Relaxed surfaces of IrSc2Ba3O9 (P-3m1)

Miller indices refer to the conventional cell with roughly a = 5.8 Å, c = 7.1 Å. A slab's termination, or an adsorbate's site, needn't be the most stable one. Unless it was free, the lattice is the bulk crystal's, which may come from another functional.

A (01-11) slab (18 Ba, 6 Ir, 54 O and 12 Sc atoms), relaxed in r2SCAN with the first 30 atoms held:
90
Lattice="9.1954 0 0 3.6755 11.0309 0 0 0 26.2387" pbc="T T F"
O 1.736 0.874 12.043
Sc 7.305 3.694 12.012
O 2.702 3.775 12.043
O 3.573 6.39 12.043
Sc 9.143 9.209 12.012
O 4.54 9.29 12.043
O 8.344 1.736 12.065
Sc 3.741 1.817 12.096
O 5.523 2.756 12.054
O 9.311 4.637 12.065
Ir 1.844 5.513 12.054
O 6.442 5.513 12.054
Sc 5.579 7.333 12.096
O 10.182 7.252 12.065
O 7.361 8.271 12.054
O 11.149 10.152 12.065
Ir 3.682 11.029 12.054
O 8.28 11.029 12.054
O 9.188 0.002 13.992
O 11.026 5.518 13.992
Ba 6.415 0.926 14.088
O 3.685 1.836 14.11
Ba 0.956 2.745 14.131
Ba 4.604 4.594 14.11
Ba 8.253 6.442 14.088
O 5.523 7.351 14.11
Ba 2.794 8.261 14.131
Ba 6.442 10.109 14.11
O 7.378 3.67 14.227
O 9.215 9.185 14.227
Sc 9.108 0.027 8.015
O 4.513 0.147 7.959
O 1.97 0.981 7.994
O 8.295 1.822 8.023
O 5.365 2.703 7.97
O 2.829 3.56 7.994
Sc 7.462 3.641 8.003
O 9.22 4.599 8.02
Sc 10.946 5.543 8.015
O 6.351 5.663 7.959
O 3.808 6.497 7.994
O 10.132 7.338 8.023
O 7.203 8.219 7.97
O 4.666 9.076 7.994
Sc 9.3 9.157 8.003
O 11.058 10.114 8.02
Ir 3.669 1.847 8.092
Ir 5.507 7.362 8.092
Ba 6.446 0.917 9.922
Ba 10.078 2.769 9.912
Ba 8.284 6.433 9.922
Ba 11.916 8.284 9.912
O 3.646 1.856 9.953
O 7.337 3.687 9.968
Ba 4.637 4.587 9.953
O 5.483 7.372 9.953
O 9.175 9.202 9.968
Ba 6.475 10.103 9.953
O 1.873 5.501 10.089
O 3.711 11.017 10.089
O 1.827 0.919 16.227
Sc 3.642 1.849 16.204
O 8.222 1.928 16.171
O 5.645 2.797 16.183
O 2.749 3.683 16.226
Ir 7.371 3.669 16.181
O 9.097 4.55 16.169
O 6.511 5.403 16.187
O 3.664 6.435 16.227
Sc 5.48 7.364 16.204
O 10.06 7.444 16.171
O 7.483 8.313 16.183
O 4.586 9.199 16.226
Ir 9.208 9.185 16.181
O 10.935 10.066 16.169
O 8.349 10.919 16.187
Sc 1.861 5.506 16.276
Sc 3.699 11.022 16.276
Ba 6.409 0.925 18.103
Ba 1.019 2.724 18.107
O 7.381 3.668 18.111
Ba 4.534 4.613 18.086
Ba 8.247 6.44 18.103
Ba 2.857 8.239 18.107
O 9.219 9.184 18.111
Ba 6.371 10.129 18.086
O 9.112 0.024 18.27
O 3.786 1.808 18.266
O 10.95 5.54 18.27
O 5.624 7.323 18.266

A (10-10) slab (12 Ba, 4 Ir, 36 O and 8 Sc atoms), relaxed in r2SCAN:
60
Lattice="5.8136 0 0 0 7.1244 0 0 0 35.9388" pbc="T T F"
O 2.858 3.565 7.599
Ba 2.858 1.396 8.647
Sc 2.858 4.849 8.914
O 5.765 1.225 8.974
O 1.319 6.02 9.599
O 4.397 6.02 9.599
Ir 5.765 0.026 10.398
O 2.859 3.517 10.38
Ba 5.765 3.571 10.517
O 1.345 1.095 11.255
O 4.372 1.095 11.256
O 5.765 5.989 12.005
Sc 2.858 2.412 12.103
Ba 2.858 5.942 12.128
O 1.399 3.562 12.906
O 4.318 3.562 12.906
Ba 5.765 1.215 13.769
Sc 5.765 4.69 13.762
O 2.858 1.12 13.88
O 1.484 6.017 14.661
O 4.233 6.017 14.661
O 5.765 3.559 15.444
Ir 2.858 0.001 15.466
Ba 2.858 3.563 15.451
O 1.481 1.104 16.259
O 4.236 1.104 16.259
O 2.858 6.013 17.049
Sc 5.765 2.448 17.127
Ba 5.765 5.893 17.127
O 1.405 3.562 17.97
O 4.312 3.562 17.969
Ba 2.858 1.232 18.813
Sc 2.858 4.676 18.812
O 5.765 1.112 18.89
O 1.329 6.021 19.68
O 4.387 6.021 19.68
Ir 5.765 -0.001 20.473
O 2.859 3.565 20.495
Ba 5.765 3.561 20.488
O 1.326 1.107 21.278
O 4.391 1.107 21.278
O 5.765 6.005 22.059
Sc 2.858 2.434 22.177
Ba 2.858 5.909 22.17
O 1.411 3.563 23.033
O 4.306 3.562 23.033
Ba 5.765 1.183 23.811
Sc 5.765 4.712 23.837
O 2.858 1.135 23.934
O 1.465 6.03 24.683
O 4.251 6.03 24.683
Ba 2.859 3.554 25.422
Ir 2.858 7.098 25.541
O 5.766 3.608 25.559
O 1.491 1.105 26.341
O 4.226 1.105 26.34
Sc 5.765 2.275 27.025
O 2.859 5.9 26.965
Ba 5.765 5.728 27.293
O 5.762 3.559 28.34

A (10-12) slab (12 Ba, 4 Ir, 36 O and 8 Sc atoms), relaxed in r2SCAN:
60
Lattice="5.8136 0 0 0 12.3349 0 0 0 27.4318" pbc="T T F"
O 1.543 8.255 8.094
O 4.303 8.281 8.094
O 1.04 4.138 8.31
O 3.041 2.03 9.115
Ba 0.009 6.303 9.167
Sc 2.618 4.107 9.307
Ir 2.923 8.224 9.29
O 2.894 10.279 9.345
Ba 5.771 2.16 9.448
O 2.964 6.236 9.402
Ba 0.017 10.08 9.426
Sc 2.919 0.028 9.563
O 1.397 0.134 10.721
O 1.525 8.208 10.743
O 4.41 0.038 10.757
O 4.526 4.085 10.833
O 4.309 8.256 10.761
O 1.507 4.04 11.02
O 0.036 6.036 12.221
Ba 2.944 6.237 12.233
O 0.055 10.295 12.197
Sc 0.008 12.28 12.242
Ba 2.934 2.078 12.299
O 0.008 2.171 12.322
Ir 0.016 4.121 12.279
Sc 0.031 8.257 12.293
Ba 2.935 10.186 12.271
O 4.412 4.122 13.615
O 4.262 0.003 13.722
O 1.356 4.117 13.71
O 1.489 8.222 13.713
O 4.396 8.234 13.719
O 1.505 12.333 13.817
O 2.915 1.95 15.11
Ba 0.027 2.043 15.133
Sc 2.938 8.199 15.139
Ir 2.922 0 15.153
Sc 2.915 4.175 15.191
O 2.962 6.16 15.234
Ba 0.029 6.27 15.161
Ba 0.037 10.218 15.199
O 2.943 10.42 15.211
O 4.414 0.081 16.412
O 1.619 0.036 16.599
O 4.304 3.987 16.712
O 1.504 4.083 16.675
O 1.403 8.2 16.67
O 4.433 8.247 16.689
Sc 0.013 4.093 17.869
Ba 2.865 1.961 17.984
Ba 2.924 6.375 18.005
O 0.058 10.219 18.03
Sc 5.526 0.014 18.125
O 5.802 6.177 18.087
Ir 0.017 8.232 18.142
O 0.135 2.091 18.317
Ba 2.916 10.152 18.265
O 3.948 12.317 19.122
O 1.396 8.174 19.338
O 4.45 8.2 19.338

A (10-11) slab (18 Ba, 6 Ir, 54 O and 12 Sc atoms), relaxed in r2SCAN with the first 30 atoms held:
90
Lattice="9.1954 0 0 -3.6755 11.0309 0 0 0 27.4075" pbc="T T F"
O 0.003 0.001 12.012
Ba -0.916 2.759 12.012
O -1.834 5.517 12.012
Ba -2.753 8.274 12.012
Sc 5.579 4.923 12.739
Sc 3.741 10.438 12.739
O 1.858 2.23 12.779
O 0.987 4.845 12.779
O 0.02 7.746 12.779
O -0.851 10.361 12.779
Ba 4.631 1.543 13.404
O 3.573 4.255 13.407
Ba 2.794 7.059 13.404
O 1.736 9.77 13.407
O 7.361 0.921 14.067
Ir 1.844 3.678 14.067
O 6.442 3.678 14.067
O 5.523 6.436 14.067
Ir 0.007 9.194 14.067
O 4.604 9.194 14.067
Ba 0.895 0.298 14.731
O 0.115 3.102 14.728
Ba -0.943 5.814 14.731
O -1.722 8.618 14.728
Sc 7.305 2.434 15.396
O 2.702 2.512 15.356
O 1.831 5.126 15.356
Sc 5.468 7.95 15.396
O 0.864 8.027 15.356
O -0.007 10.642 15.356
O 1.026 2.755 7.255
O -0.813 8.266 7.255
Ba 2.825 1.197 7.888
Ba 0.988 6.71 7.888
Sc -0.063 3.041 8.747
Sc -1.901 8.556 8.747
O 5.424 0.399 8.778
O 4.565 3.001 8.793
O 3.586 5.914 8.778
O 2.727 8.516 8.793
O 7.232 2.429 9.278
Ba 6.193 5.138 9.347
O 5.394 7.945 9.278
Ba 4.355 10.653 9.347
O 0.021 4.821 9.653
O -1.816 10.336 9.652
Ir 5.476 1.84 9.96
O 0.982 1.986 10.026
Ir 3.638 7.355 9.96
O -0.855 7.502 10.027
O 3.775 1.281 10.728
Ba 2.779 4.026 10.679
O 1.937 6.797 10.728
Ba 0.941 9.542 10.679
Sc 1.79 0.618 11.259
O 6.418 0.676 11.263
O 5.53 3.332 11.269
Sc -0.047 6.134 11.26
O 4.58 6.191 11.263
O 3.693 8.847 11.269
Ba 4.677 4.623 16.016
Ba 2.839 10.138 16.016
O 5.493 1.83 16.192
O 3.655 7.346 16.192
O 8.288 1.177 16.847
O 7.334 4.036 16.846
O 6.45 6.693 16.847
O 5.496 9.552 16.846
Sc 3.698 1.237 16.901
Sc 1.86 6.752 16.901
O 1.724 0.576 17.348
O -0.114 6.091 17.348
Ba 0.881 3.363 17.498
Ba -0.956 8.879 17.498
Ir 0.083 0.033 18.181
Ir -1.755 5.548 18.181
O 3.649 2.76 18.289
O 2.731 5.499 18.288
O 1.812 8.275 18.289
O 0.894 11.015 18.288
Ba 6.668 2.227 18.704
Ba 4.83 7.742 18.704
O 5.606 4.938 18.91
O 3.768 10.454 18.91
O 0.016 1.477 19.318
Sc 3.821 4.341 19.267
O -0.95 4.351 19.322
O -1.822 6.993 19.318
O -2.788 9.866 19.322
Sc 1.984 9.857 19.267

A (01-12) slab (12 Ba, 4 Ir, 36 O and 8 Sc atoms, net moment 1.9 μB), relaxed in r2SCAN with the first 22 atoms held:
60
Lattice="5.8136 0 0 0 12.3349 0 0 0 27.4318" pbc="T T F"
O 1.378 6.931 11.696
O 4.436 6.931 11.696
Ba 0 11.668 12.191
Sc 2.907 5.436 12.281
O 2.907 11.67 12.337
O 1.453 4.108 12.706
O 4.36 4.108 12.706
Sc 0 2.779 13.131
O 0 8.88 13.075
Ba 2.907 8.882 13.222
O 1.529 1.284 13.716
O 4.285 1.284 13.716
Ba 0 6.163 14.16
O 2.907 6.163 14.16
Ir 2.907 12.33 14.16
O 1.529 11.041 14.604
O 4.285 11.041 14.604
Ba 2.907 3.443 15.099
O 0 3.446 15.245
Sc 0 9.546 15.189
O 1.453 8.218 15.614
O 4.36 8.218 15.614
O 3.557 5.373 7.795
O 4.411 2.6 8.202
O 2.821 9.932 8.421
Ir 3.14 3.778 8.513
Ba 0.09 10.212 8.476
O 1.523 2.951 8.909
Ba 2.951 7.565 9.337
Sc 0.064 1.335 9.401
O 0.031 7.631 9.428
O 1.45 12.327 9.724
O 4.504 12.261 9.652
Sc 2.955 11 10.03
O 2.81 4.764 10.143
Ba 0.019 4.881 10.387
O 4.448 9.538 10.803
O 1.366 9.557 10.84
O 5.721 2.078 11.195
Ir 0.008 8.247 11.251
Ba 2.89 1.985 11.365
O 2.904 0.691 15.972
Ba 5.812 0.736 16.136
Sc 2.907 6.888 16.103
O 1.38 5.349 16.589
O 4.433 5.349 16.589
Ir -0.001 4.084 17.117
O 0.001 10.26 17.117
Ba 2.906 10.124 17.173
O 1.435 2.834 17.544
O 4.377 2.834 17.544
Sc 2.905 1.262 17.922
Ba 5.813 7.517 18.021
O 2.906 7.335 18.087
O 1.527 12.316 18.442
O 4.284 12.315 18.438
O -0.001 4.835 18.841
Ba 2.906 4.932 18.818
Sc 5.813 11.209 18.871
O 5.81 9.422 19.763

A (02-21) slab (30 Ba, 10 Ir, 90 O and 20 Sc atoms), relaxed in r2SCAN:
150
Lattice="11.6271 0 0 -2.9068 15.1121 0 0 0 31.4058" pbc="T T F"
O 5.801 10.965 8.155
O 4.536 8.895 9.556
O 7.088 8.897 9.57
Ir 5.818 10.211 9.722
O 0.021 4.023 10.35
Ba 2.94 3.985 10.346
Ba 8.688 4.033 10.342
O 5.8 4.091 10.347
O 4.344 11.462 10.307
O 7.301 11.469 10.285
Sc 3.117 13.05 10.731
Sc 8.511 13.055 10.726
O 2.841 6.426 10.894
O 8.789 6.45 10.897
Ba 5.809 6.846 10.865
O -1.407 14.073 10.889
O 1.416 14.076 10.896
Ba 0.004 6.547 11.088
O 4.37 14.375 11.14
O 7.26 14.386 11.124
Sc 2.908 0.304 11.352
Sc 8.718 0.556 11.531
O 1.421 2.046 11.711
O 4.4 2.075 11.694
O 10.183 2.139 11.725
O 7.262 2.156 11.712
Ba 3.124 9.441 11.722
Ba 8.508 9.451 11.731
O 5.814 9.711 11.752
Ir 0.016 3.322 12.109
Ir 5.805 3.375 12.098
O 1.392 4.634 12.598
O 4.401 4.648 12.593
O 7.191 4.687 12.589
O 10.286 4.676 12.598
O 2.843 12.257 12.587
Ba 5.816 12.339 12.564
O 8.776 12.269 12.594
Ba 0 12.442 12.645
Sc 2.904 6.217 12.856
Sc 8.727 6.228 12.861
O 1.407 7.648 13.108
O -1.409 7.664 13.106
O 4.359 7.59 13.24
O 7.279 7.604 13.249
Ba 5.815 0.073 13.34
O -0.008 15.032 13.277
Ba -0.005 0.042 13.354
O 8.74 0.095 13.406
Sc 5.815 8.92 13.731
Sc 0.001 8.906 13.842
O -0.001 2.762 14.007
O 5.818 2.79 13.983
O -1.471 10.422 14.019
O 1.468 10.415 14.014
Ba 2.922 2.769 14.123
O 4.249 10.422 14.131
O 7.376 10.43 14.133
Ba 8.708 2.814 14.184
Ir 2.879 11.723 14.501
Ir 8.748 11.731 14.511
Ba 0.002 5.551 14.897
Ba 5.813 5.605 14.864
O -1.499 13.042 14.9
O 1.5 13.036 14.893
O 4.279 13.045 14.915
O 7.356 13.05 14.928
O 2.843 5.632 15.028
O 8.784 5.637 15.03
Sc 0.002 14.62 15.321
Sc 5.809 14.592 15.333
O 4.349 0.848 15.643
O 1.453 0.835 15.703
O 7.267 0.835 15.703
O 0 8.391 15.703
Ba 2.963 8.389 15.703
O 5.814 8.391 15.703
Ba 8.664 8.393 15.703
O 10.184 0.822 15.763
Sc -0.003 2.162 16.085
Sc 5.818 2.189 16.073
O 2.843 11.144 16.375
O 8.783 11.15 16.378
O 1.499 3.74 16.506
O 4.271 3.732 16.478
O 7.347 3.737 16.491
O 10.127 3.746 16.512
Ba -0.002 11.231 16.509
Ba 5.814 11.177 16.542
Ir 2.878 5.051 16.895
Ir 8.748 5.059 16.905
Ba 2.919 13.968 17.222
O 4.251 6.352 17.272
O 7.378 6.359 17.275
Ba 8.705 14.013 17.283
O 1.47 6.359 17.387
O 10.159 6.367 17.391
O 0.001 14.02 17.399
O 5.809 13.992 17.423
Sc -0.001 7.875 17.564
Sc 5.812 7.861 17.675
O 5.794 1.574 18
Ba 2.911 1.627 18.052
Ba 8.718 1.596 18.066
O 0.008 1.75 18.128
O 4.348 9.178 18.157
O 7.269 9.192 18.165
O -1.407 9.134 18.298
O 1.41 9.117 18.301
Sc 2.901 10.553 18.546
Sc 8.723 10.565 18.549
Ba 0 4.34 18.761
Ba 5.809 4.442 18.842
O 2.852 4.512 18.812
O 8.784 4.525 18.82
O -1.393 12.148 18.807
O 1.34 12.105 18.808
O 4.436 12.095 18.817
O 7.226 12.133 18.813
Ir 5.822 13.407 19.308
Ir -0.016 13.46 19.297
O 5.814 7.071 19.653
Ba 3.119 7.328 19.673
Ba 8.502 7.342 19.686
O 1.445 14.642 19.681
O 4.366 14.626 19.694
O -1.421 14.736 19.694
O 7.227 14.706 19.712
Sc 5.816 1.114 19.874
Sc -0.002 1.365 20.054
O 4.366 2.395 20.281
O 7.256 2.408 20.266
Ba -0.004 10.234 20.318
O 1.405 2.709 20.517
O 10.209 2.705 20.509
Ba 5.821 9.936 20.541
O 2.838 10.332 20.509
O 8.785 10.356 20.511
Sc 3.115 3.726 20.681
Sc 8.509 3.732 20.674
O 4.322 5.31 21.128
O 7.277 5.321 21.092
Ba 2.939 12.748 21.065
O 5.827 12.691 21.059
O -0.021 12.758 21.056
Ba 8.687 12.796 21.059
Ir 5.809 6.569 21.685
O 4.541 7.883 21.833
O 7.094 7.886 21.852
O 5.835 5.82 23.253

A (10-11) slab (36 Ba, 12 Ir, 108 O and 24 Sc atoms), relaxed in r2SCAN:
180
Lattice="11.6271 0 0 -5.8136 17.4477 0 0 0 28.1349" pbc="T T F"
O -3.589 15.697 7.241
O 2.224 15.697 7.241
Ba 0.249 14.417 7.862
Ba 6.063 14.417 7.862
O 1.507 3.412 8.812
O 4.291 3.389 8.816
O 7.321 3.412 8.812
O 10.104 3.389 8.815
O -1.338 12.163 8.779
O 1.394 12.166 8.785
O 4.475 12.163 8.779
O 7.208 12.166 8.785
Sc -2.922 16.559 8.77
Sc 2.892 16.559 8.771
Sc 0.007 7.903 8.851
Sc 5.82 7.903 8.852
O 0.019 9.804 9.18
O 5.833 9.804 9.18
O 2.893 1.079 9.328
O 8.707 1.079 9.328
Ba -0.013 1.238 9.318
Ba 5.8 1.238 9.318
Ba -2.896 9.909 9.423
Ba 2.918 9.909 9.423
O -1.229 15.847 9.578
O 4.584 15.847 9.577
O -1.448 7.278 9.832
O 1.453 7.276 9.84
O 4.366 7.278 9.832
O 7.266 7.276 9.841
Ir 2.893 2.984 9.942
Ir 8.707 2.984 9.942
Ir 0.015 11.686 9.963
Ir 5.829 11.686 9.963
O -4.21 15.804 10.049
O 1.604 15.804 10.05
Ba -0.008 4.8 10.62
Ba 5.806 4.8 10.62
Ba -2.873 13.547 10.685
Ba 2.941 13.547 10.685
O 2.903 4.749 10.777
O 8.716 4.749 10.777
O 0.017 13.431 10.757
O 5.83 13.431 10.758
Sc 2.908 6.793 11.228
Sc 8.722 6.793 11.228
Sc -0.006 15.562 11.225
Sc 5.808 15.562 11.225
O 1.477 2.452 11.287
O 4.295 2.451 11.3
O 7.29 2.452 11.287
O 10.109 2.451 11.3
O -1.368 11.115 11.257
O 1.408 11.124 11.256
O 4.446 11.115 11.257
O 7.222 11.124 11.256
O -2.894 8.714 11.924
O 2.92 8.714 11.924
O -0.04 17.443 11.89
O 5.774 17.443 11.89
Ba 2.873 0.095 12.055
Ba 8.686 0.095 12.055
Ba 0.011 8.762 12.153
Ba 5.824 8.762 12.154
Sc -0.02 1.893 12.672
Sc 5.794 1.893 12.672
Sc -2.895 10.586 12.748
Sc 2.919 10.586 12.748
O -1.598 15.042 12.705
O 4.216 15.042 12.705
O -1.366 6.293 12.77
O 1.373 6.292 12.77
O 4.448 6.293 12.77
O 7.187 6.292 12.77
O -4.345 14.985 12.859
O 1.468 14.985 12.859
Ba 2.898 3.852 13.373
Ba 8.712 3.852 13.373
O -0.003 3.996 13.386
O 5.81 3.996 13.386
Ba 0.021 12.557 13.432
Ba 5.835 12.557 13.432
O -2.899 12.718 13.368
O 2.914 12.718 13.368
O 1.437 1.436 14.056
O 4.359 1.446 14.074
O 7.251 1.436 14.056
O 10.173 1.446 14.074
Ir 0 5.811 14.067
Ir 5.814 5.811 14.067
O -1.437 10.186 14.079
O 1.455 10.176 14.061
O 4.377 10.186 14.079
O 7.268 10.176 14.061
Ir -2.907 14.535 14.067
Ir 2.907 14.535 14.067
O 0.003 7.626 14.749
O 5.817 7.626 14.749
Ba -0.021 16.514 14.703
Ba 5.792 16.514 14.703
Ba 2.915 7.771 14.762
Ba 8.729 7.771 14.762
O -2.914 16.352 14.767
O 2.899 16.352 14.767
O -1.468 14.085 15.276
O 4.345 14.086 15.276
Sc 2.895 1.037 15.387
Sc 8.709 1.037 15.387
O -1.373 5.33 15.365
O 1.366 5.329 15.365
O 4.441 5.33 15.365
O 7.179 5.329 15.365
O -4.216 14.028 15.43
O 1.598 14.028 15.43
Sc 0.02 9.73 15.463
Sc 5.834 9.73 15.463
Ba -0.011 2.861 15.981
Ba 5.803 2.861 15.981
Ba -2.873 11.527 16.08
Ba 2.941 11.527 16.08
O 2.894 2.908 16.211
O 8.708 2.908 16.211
O 0.04 11.627 16.245
O 5.853 11.627 16.245
O -1.477 9.171 16.847
O 1.519 9.172 16.835
O 4.337 9.171 16.847
O 7.332 9.172 16.835
O 1.368 0.507 16.878
O 4.406 0.499 16.879
O 7.181 0.507 16.878
O 10.219 0.499 16.879
Sc 2.905 4.829 16.907
Sc 8.719 4.829 16.907
Sc 0.006 13.508 16.91
Sc 5.819 13.508 16.91
O 2.911 6.873 17.358
O 8.724 6.873 17.358
Ba -2.941 15.523 17.449
Ba 2.873 15.523 17.449
O -0.017 15.639 17.377
O 5.797 15.639 17.377
Ba 0.008 6.822 17.515
Ba 5.821 6.822 17.515
O -1.603 13.266 18.085
O 4.21 13.266 18.085
Ir 2.92 8.638 18.193
Ir 8.734 8.638 18.193
Ir -0.015 17.384 18.172
Ir 5.799 17.384 18.172
O 1.448 4.344 18.303
O 4.361 4.347 18.294
O 7.261 4.344 18.303
O 10.175 4.346 18.295
O 1.229 13.223 18.557
O 7.043 13.223 18.557
Ba 2.896 1.713 18.712
Ba 8.709 1.713 18.712
Ba 0.013 10.385 18.817
Ba 5.827 10.385 18.817
O -2.893 10.544 18.806
O 2.921 10.544 18.806
O -0.019 1.819 18.955
O 5.795 1.819 18.955
Sc -0.007 3.719 19.284
Sc 5.807 3.719 19.283
O -1.507 8.21 19.323
O 1.523 8.234 19.319
O 4.307 8.21 19.323
O 7.337 8.234 19.319
O -1.394 16.904 19.35
O 4.42 16.904 19.35
Sc -2.892 12.512 19.364
Sc 2.922 12.512 19.364
O -4.475 16.907 19.356
O 1.338 16.907 19.356
Ba -0.249 14.653 20.273
Ba 5.565 14.653 20.273
O -2.225 13.373 20.894
O 3.589 13.373 20.894
